Relaxed surfaces of Gd2Sc3Rb5O10 (Cmcm)

Miller indices refer to the conventional cell with roughly a = 16.8 Å, b = 5.8 Å, c = 12.8 Å. A slab's termination, or an adsorbate's site, needn't be the most stable one. Unless it was free, the lattice is the bulk crystal's, which may come from another functional.

A (100) slab (8 Gd, 40 O, 20 Rb and 12 Sc atoms), relaxed in r2SCAN+rVV10 with the first 32 atoms held:
80
Lattice="5.7862 0 0 0 12.831 0 0 0 31.1344" pbc="T T F"
Gd 2.893 0 13.033
Rb 4.783 3.208 13.025
Gd 2.893 6.415 13.033
Rb 1.003 9.623 13.025
O 0.887 1.151 13.116
O 0.887 5.264 13.116
O 4.899 7.567 13.116
O 4.899 11.68 13.116
Rb 1.925 3.208 14.729
Rb 3.861 9.623 14.729
Sc 0 0 14.757
O 3.904 1.095 14.779
O 3.904 5.32 14.779
Sc 0 6.415 14.757
O 1.883 7.511 14.779
O 1.883 11.736 14.779
Sc 2.893 0 16.355
O 0.981 1.061 16.355
Rb 4.855 3.208 16.355
O 0.981 5.355 16.355
Sc 2.893 6.415 16.355
O 4.805 7.476 16.355
Rb 0.931 9.623 16.355
O 4.805 11.77 16.355
O 3.904 1.095 17.931
O 3.904 5.32 17.931
O 1.883 7.511 17.931
O 1.883 11.736 17.931
Sc 0 0 17.954
Rb 1.925 3.208 17.982
Sc 0 6.415 17.954
Rb 3.861 9.623 17.982
Rb 2.427 3.208 7.315
Rb 3.359 9.623 7.315
O 4.072 1.038 8.018
O 4.072 5.378 8.018
O 1.714 7.453 8.018
O 1.714 11.793 8.018
Sc 0 0 8.27
Sc 0 6.415 8.27
Sc 2.893 0 9.428
Sc 2.893 6.415 9.428
O 1.038 1.146 9.526
Rb 4.897 3.208 9.491
O 1.038 5.27 9.526
O 4.748 7.561 9.526
Rb 0.889 9.623 9.491
O 4.748 11.685 9.526
O 3.807 1.129 11.205
Rb 1.951 3.208 11.175
O 3.807 5.286 11.205
O 1.979 7.545 11.205
Rb 3.835 9.623 11.175
O 1.979 11.702 11.205
Gd 0 0 11.366
Gd 0 6.415 11.366
Gd 2.893 0 19.602
O 0.89 1.128 19.606
O 0.89 5.288 19.606
Gd 2.893 6.415 19.602
O 4.897 7.543 19.606
O 4.897 11.703 19.606
Rb 4.829 3.208 19.776
Rb 0.957 9.623 19.776
Gd 0 0 21.545
O 3.816 1.168 21.481
Rb 1.974 3.208 21.526
O 3.816 5.248 21.481
Gd 0 6.415 21.545
O 1.97 7.583 21.481
Rb 3.812 9.623 21.526
O 1.97 11.663 21.481
Sc 2.893 0 22.805
Sc 2.893 6.415 22.805
O 1.252 1.084 23.143
O 1.252 5.332 23.143
O 4.535 7.499 23.143
O 4.535 11.747 23.143
Rb 5.474 3.208 23.983
Rb 0.312 9.623 23.983

A (011) slab (16 Gd, 80 O, 40 Rb and 24 Sc atoms), relaxed in r2SCAN+rVV10:
160
Lattice="14.0753 0 0 0 16.8106 0 0 0 26.5549" pbc="T T F"
O 8.738 6.857 8.152
O 8.738 9.954 8.152
O 9.061 0.001 8.262
O 8.601 3.164 8.26
O 8.601 13.648 8.26
Rb 6.19 0.001 8.397
Rb 6.006 3.348 8.375
Rb 6.008 6.762 8.365
Rb 6.007 10.05 8.363
Rb 6.006 13.463 8.376
O 3.743 1.562 9.008
O 3.621 8.406 9.007
O 3.743 15.249 9.008
O 3.734 5.217 9.089
O 3.734 11.594 9.089
Gd 9.199 5.051 9.225
Gd 9.199 11.761 9.225
Sc 9.159 1.617 9.398
Gd 2.486 3.353 9.385
Sc 9.104 8.406 9.36
Gd 2.486 13.458 9.385
Sc 9.159 15.195 9.398
Rb 12.884 0 9.548
Rb 12.922 3.326 9.537
Rb 12.925 6.77 9.486
Rb 12.925 10.041 9.486
Rb 12.922 13.486 9.536
Sc 2.511 0 9.563
Sc 2.486 6.802 9.556
Sc 2.486 10.009 9.556
O 0.956 5.167 9.685
O 0.956 11.645 9.685
O 0.977 1.589 9.809
O 0.978 15.223 9.809
O 0.97 8.406 9.865
O 7.544 1.557 10.638
O 10.178 3.242 10.577
O 7.518 5.151 10.629
O 7.518 11.661 10.629
O 10.178 13.57 10.577
O 7.544 15.254 10.638
O 10.013 6.786 10.679
O 7.574 8.406 10.665
O 10.013 10.025 10.679
O 9.955 0.001 10.832
Rb 4.979 1.631 11.526
Rb 4.981 5.066 11.53
Rb 5.016 8.406 11.465
Rb 4.981 11.745 11.53
Rb 4.979 15.18 11.527
O 2.574 0 11.571
O 2.61 3.261 11.573
O 2.61 6.831 11.566
O 2.61 9.98 11.566
O 2.61 13.55 11.573
Gd 8.232 3.331 11.946
Sc 8.246 6.79 11.948
Sc 8.246 10.022 11.948
Gd 8.232 13.48 11.946
Sc 8.232 0 12.016
Sc 1.172 1.615 11.953
Gd 1.183 5.073 11.981
Sc 1.139 8.406 12.014
Gd 1.182 11.738 11.98
Sc 1.172 15.196 11.953
O 13.87 3.242 12.262
Rb 11.524 5.076 12.301
Rb 11.512 8.406 12.338
Rb 11.524 11.736 12.3
O 13.87 13.569 12.262
O 13.917 0 12.361
Rb 11.525 1.628 12.362
O 13.859 6.82 12.432
O 13.858 9.991 12.432
Rb 11.525 15.183 12.362
O 8.882 5.147 13.224
O 6.485 6.801 13.212
O 8.809 8.406 13.218
O 6.485 10.011 13.212
O 8.882 11.664 13.224
O 6.455 0.001 13.337
O 8.78 1.605 13.343
O 6.383 3.259 13.331
O 6.383 13.553 13.331
O 8.78 15.206 13.343
O 1.406 1.586 14.123
O 1.406 15.226 14.123
Rb 3.753 0 14.216
Rb 3.74 6.778 14.193
O 1.348 8.406 14.193
Rb 3.74 10.033 14.193
Rb 3.741 3.33 14.254
O 1.395 5.164 14.293
O 1.395 11.648 14.293
Rb 3.741 13.481 14.254
Sc 0.051 0 14.541
Sc 7.033 8.406 14.539
Sc 7.019 1.617 14.607
Gd 0.007 3.333 14.575
Gd 7.032 5.075 14.609
Sc 0.017 6.791 14.602
Sc 0.017 10.021 14.602
Gd 7.032 11.737 14.609
Gd 0.007 13.479 14.574
Sc 7.019 15.195 14.607
O 12.655 1.575 14.989
Rb 10.284 3.34 15.025
O 12.655 5.145 14.982
Rb 10.285 6.775 15.028
O 12.69 8.406 14.984
Rb 10.285 10.037 15.028
O 12.655 11.667 14.982
Rb 10.284 13.472 15.025
O 12.655 15.236 14.989
Rb 10.248 0 15.09
O 5.309 8.406 15.723
O 7.691 0.001 15.89
O 5.252 1.62 15.875
O 7.746 3.255 15.926
O 7.721 6.849 15.917
O 7.721 9.963 15.917
O 7.746 13.556 15.926
O 5.252 15.191 15.875
O 5.087 5.164 15.978
O 5.087 11.647 15.978
O 0.219 0 16.69
O 0.212 6.818 16.746
O 0.212 9.994 16.746
O 0.233 3.239 16.87
O 0.233 13.572 16.87
Sc 12.778 1.604 16.999
Rb 2.343 5.08 17.018
Rb 2.38 8.406 17.007
Sc 12.753 8.406 16.992
Rb 2.343 11.731 17.018
Sc 12.779 15.208 16.998
Rb 2.34 1.636 17.069
Rb 2.34 15.175 17.069
Sc 6.161 0.001 17.195
Gd 12.779 5.053 17.17
Sc 6.105 6.789 17.157
Sc 6.105 10.022 17.157
Gd 12.779 11.759 17.17
Gd 6.065 3.356 17.33
Gd 6.066 13.456 17.33
O 11.644 0 17.548
O 11.53 3.189 17.466
O 11.522 6.844 17.547
O 11.522 9.967 17.547
O 11.53 13.622 17.466
Rb 9.257 1.644 18.192
Rb 9.259 5.058 18.179
Rb 9.075 8.406 18.158
Rb 9.259 11.754 18.18
Rb 9.257 15.167 18.19
O 6.663 5.242 18.295
O 6.204 8.406 18.293
O 6.663 11.569 18.295
O 6.527 1.549 18.402
O 6.527 15.263 18.402

A (310) slab (12 Gd, 60 O, 30 Rb and 18 Sc atoms), relaxed in r2SCAN+rVV10 with the first 50 atoms held:
120
Lattice="12.0822 0 0 0 12.831 0 0 0 29.3717" pbc="T T F"
Sc 8.313 0 12.293
Sc 8.313 6.415 12.293
Rb 3.197 3.208 12.611
O 3.344 7.567 12.596
O 3.344 11.68 12.596
O 10.135 1.095 12.723
O 10.135 5.32 12.723
Rb 10.14 9.623 12.789
Sc 5.123 0 13.158
Sc 5.123 6.415 13.158
O 12.008 7.567 13.225
O 12.008 11.68 13.225
Rb 11.988 3.208 13.371
O 6.939 1.061 13.624
O 6.939 5.355 13.624
Rb 6.904 9.623 13.658
Gd 1.845 0 13.932
Gd 1.845 6.415 13.932
Rb 8.749 3.208 14.135
O 8.684 7.511 14.129
O 8.684 11.736 14.129
O 3.786 1.095 14.483
O 3.786 5.32 14.483
Rb 3.72 9.623 14.477
Gd 10.624 0 14.68
Gd 10.624 6.415 14.68
Rb 5.566 3.208 14.954
O 5.53 7.476 14.988
O 5.53 11.77 14.988
Rb 0.482 9.623 15.241
O 0.462 1.151 15.387
O 0.462 5.264 15.387
Sc 7.347 0 15.454
Sc 7.347 6.415 15.454
Rb 2.33 3.208 15.823
O 2.334 7.511 15.889
O 2.334 11.736 15.889
O 9.125 1.151 16.016
O 9.125 5.264 16.016
Rb 9.272 9.623 16.001
Sc 4.157 0 16.319
Sc 4.157 6.415 16.319
Rb 11.123 3.208 16.637
O 11.27 7.567 16.621
O 11.27 11.68 16.621
O 5.979 1.095 16.748
O 5.979 5.32 16.748
Rb 5.983 9.623 16.814
Sc 0.966 0 17.183
Sc 0.966 6.415 17.183
Rb 6.313 9.623 7.448
Rb 2.446 9.623 8.465
O 7.697 7.443 8.588
O 7.697 11.804 8.588
O 4.19 7.64 9.302
O 4.19 11.607 9.302
Sc 9.208 0.027 9.449
Sc 9.208 6.389 9.449
Rb 11.195 9.623 9.372
Rb 0.565 3.208 9.549
O 10.928 0.992 9.65
O 10.928 5.423 9.65
Gd 6.028 6.555 9.905
Gd 6.028 12.691 9.905
O 0.847 7.679 10.303
O 0.847 11.568 10.303
Rb 7.927 9.623 10.35
O 7.91 1.074 10.524
O 7.91 5.342 10.524
Gd 2.739 6.586 10.696
Gd 2.739 12.661 10.696
Rb 9.661 3.208 10.811
O 9.664 7.547 10.989
O 9.664 11.7 10.989
Rb 4.656 9.623 11.201
O 4.644 1.047 11.314
O 4.644 5.368 11.314
Sc 11.608 6.439 11.369
Sc 11.608 12.807 11.369
Rb 6.399 3.208 11.547
O 6.501 7.537 11.815
O 6.501 11.71 11.815
O 1.26 1.142 11.894
O 1.26 5.274 11.894
Rb 1.353 9.623 12.072
Rb 7.853 3.208 17.319
O 7.816 7.523 17.337
O 7.816 11.724 17.337
O 2.773 1.147 17.616
O 2.773 5.269 17.616
Rb 2.902 9.623 18.001
Rb 4.621 3.208 18.117
Gd 9.713 6.453 18.076
Gd 9.713 12.794 18.076
O 4.504 7.392 18.178
O 4.504 11.855 18.178
O 11.755 1.123 18.516
O 11.755 5.292 18.516
Rb 11.766 9.623 18.599
Gd 6.422 0.15 18.678
Gd 6.422 6.265 18.678
O 1.486 7.446 18.924
O 1.486 11.801 18.924
Rb 1.38 3.208 19.087
O 8.271 1.295 19.234
O 8.271 5.121 19.234
Sc 3.228 0.245 19.362
Sc 3.228 6.17 19.362
O 4.876 1.241 19.979
O 4.876 5.175 19.979
O 10.603 7.468 19.999
O 10.603 11.778 19.999
Rb 10.112 3.208 20.11
Sc 0.241 6.442 20.054
Sc 0.241 12.804 20.054
O 1.823 1.004 20.745
O 1.823 5.411 20.745
Rb 6.75 3.208 20.853
Rb 9.252 9.623 20.884
Rb 3.277 3.208 21.75

A (512) slab (16 Gd, 80 O, 40 Rb and 24 Sc atoms), relaxed in r2SCAN+rVV10:
160
Lattice="15.6094 0 0 7.2071 15.0982 0 0 0 26.8237" pbc="T T F"
Rb 1.581 1.165 7.794
O 5.886 2.684 8.089
O 7.396 6.006 8.249
Rb 4.896 6.973 8.357
O 8.862 8.932 8.402
Rb 6.468 10.049 8.416
O 10.565 11.692 8.399
O 11.008 14.839 8.443
Rb 3.379 3.896 8.631
Rb 8.128 13.08 8.607
O 19.198 9.417 8.992
O 20.734 12.662 9.114
Rb 15.525 13.043 9.068
O 14.825 0.543 9.152
O 16.173 3.461 9.174
O 17.585 6.271 9.174
Gd 5.399 0.942 9.304
Gd 7.036 4.08 9.28
Sc 8.467 7.24 9.367
Gd 17.217 8.452 9.539
Sc 9.963 10.19 9.539
Gd 18.795 11.542 9.476
Sc 11.315 13.161 9.524
Rb 9.734 1.031 9.571
Rb 11.2 4.07 9.618
Sc 20.302 14.597 9.595
Sc 14.446 2.517 9.697
Sc 15.807 5.44 9.749
Rb 12.561 7.048 9.67
O 18.18 13.804 9.748
O 12.396 1.632 9.809
Rb 13.859 10.173 9.764
O 16.58 10.686 9.936
O 13.813 4.613 9.98
O 15.135 7.555 9.979
O 13.194 13.93 10.101
O 6.989 7.879 10.61
O 5.445 4.671 10.688
O 8.651 5.291 10.656
O 10.086 8.287 10.716
O 8.542 11.016 10.733
O 6.993 2.216 10.834
O 4.098 1.713 10.927
O 11.361 11.303 10.961
O 10.02 13.857 10.971
Rb 7.629 14.993 11.549
Rb 4.611 8.898 11.599
Rb 6.151 11.962 11.594
O 20.382 14.464 11.608
O 14.597 2.502 11.703
Rb 1.786 2.947 11.65
Rb 3.182 5.892 11.659
O 17.32 8.46 11.728
O 18.797 11.361 11.659
O 15.937 5.46 11.758
Sc 5.417 2.898 12.043
Gd 6.882 6.023 11.98
Gd 12.527 1.527 12.092
Sc 13.983 4.583 12.109
Sc 15.373 7.585 12.125
Gd 8.363 9.085 12.062
Sc 16.763 10.547 12.106
Sc 9.861 12.117 12.126
Gd 18.231 13.567 12.078
Rb 7.645 0.008 12.334
Sc 3.814 0.102 12.286
Rb 9.108 3.111 12.448
O 12.032 3.746 12.415
O 13.47 6.629 12.44
Rb 13.494 12.206 12.419
O 10.447 0.636 12.549
Rb 10.593 6.16 12.45
Rb 12.053 9.171 12.523
O 14.885 9.645 12.512
O 16.265 12.561 12.561
O 2.388 0.878 13.443
O 5.208 1.238 13.394
O 3.846 3.8 13.428
O 6.666 4.16 13.379
O 5.177 6.729 13.394
O 6.596 9.754 13.389
O 9.666 10.382 13.433
O 8.158 12.872 13.37
O 11.085 13.407 13.428
O 8.103 7.264 13.453
O 14.217 4.402 14.274
O 15.605 7.575 14.261
O 16.986 10.49 14.31
Rb 19.818 10.965 14.3
O 12.631 1.292 14.408
Rb 15.555 1.927 14.376
Rb 18.377 7.93 14.404
O 18.4 13.506 14.383
Rb 21.278 13.977 14.373
Sc 5.24 4.936 14.536
Rb 17.019 5.031 14.49
Sc 10.681 0.454 14.713
Gd 12.136 3.51 14.731
Gd 13.639 6.568 14.744
Sc 6.4 8.019 14.697
Sc 15.108 9.588 14.716
Sc 16.497 12.55 14.698
Sc 3.637 2.14 14.779
Gd 7.899 11.052 14.76
Gd 9.38 14.113 14.842
O 10.066 2.536 15.119
O 14.55 11.675 15.094
O 15.933 14.676 15.065
Rb 7.268 2.091 15.173
O 11.488 5.672 15.215
Rb 10.11 8.173 15.23
O 13.074 8.774 15.164
Rb 11.651 11.238 15.224
Rb 13.079 14.244 15.163
Rb 8.632 5.143 15.275
O 4.956 3.325 15.895
O 6.241 6.279 15.851
O 4.9 8.833 15.861
O 2.061 2.822 15.988
O 3.61 0.368 16.134
O 7.72 9.12 16.09
O 6.176 11.849 16.107
O 9.273 12.258 16.212
O 7.611 14.845 16.166
O 3.068 6.208 16.721
O 10.85 0.424 16.843
O 16.735 12.581 16.843
O 15.29 9.448 16.886
O 12.267 3.405 17.014
Sc 10.217 2.52 17.125
O 13.691 6.331 17.075
Rb 18.012 9.96 17.06
Sc 16.063 14.695 17.074
Rb 13.462 0.965 17.206
Sc 11.568 5.538 17.228
Rb 19.309 13.086 17.153
Rb 14.928 4.005 17.254
Sc 4.946 6.976 17.299
Gd 13.075 8.593 17.347
Sc 6.299 9.947 17.284
Gd 14.654 11.683 17.284
Gd 2.019 0.958 17.542
Gd 3.655 4.098 17.518
Sc 7.795 12.897 17.456
O 8.49 1.576 17.649
O 14.285 13.864 17.648
O 9.839 4.494 17.671
O 11.136 7.473 17.709
Rb 16.345 7.091 17.756
O 12.672 10.718 17.83
Rb 5.675 1.141 18.192
Rb 8.133 7.056 18.218
O 5.254 5.299 18.38
O 5.696 8.446 18.424
Rb 9.794 10.087 18.408
O 7.4 11.204 18.42
Rb 11.365 13.162 18.468
O 8.867 14.131 18.574
O 3.168 2.356 18.733
Rb 7.473 3.872 19.029
